Relaxed surfaces of AsAlO3 (P6322)

Miller indices refer to the conventional cell with roughly a = 4.7 Å, c = 12.9 Å. A slab's termination, or an adsorbate's site, needn't be the most stable one. Unless it was free, the lattice is the bulk crystal's, which may come from another functional.

A (0001) slab (4 Al, 4 As and 12 O atoms), relaxed in r2SCAN+rVV10:
20
Lattice="4.7478 0 0 -2.3739 4.1118 0 0 0 23.9757" pbc="T T F"
As 2.374 1.371 6.948
O -0.772 1.37 7.781
O 1.573 2.758 7.781
O -0.801 4.095 7.781
Al 0 0 8.819
Al 0 2.741 8.819
O 0.772 1.369 9.857
O -1.574 2.758 9.857
O 0.802 4.096 9.857
As 2.374 1.371 10.691
As 0 2.741 13.285
O 3.176 0.016 14.119
O 0.8 1.353 14.119
O 3.146 2.742 14.119
Al 0 0 15.157
Al 2.374 1.371 15.156
O 1.573 0.016 16.195
O 3.947 1.354 16.195
O 1.602 2.741 16.195
As 0 2.741 17.028
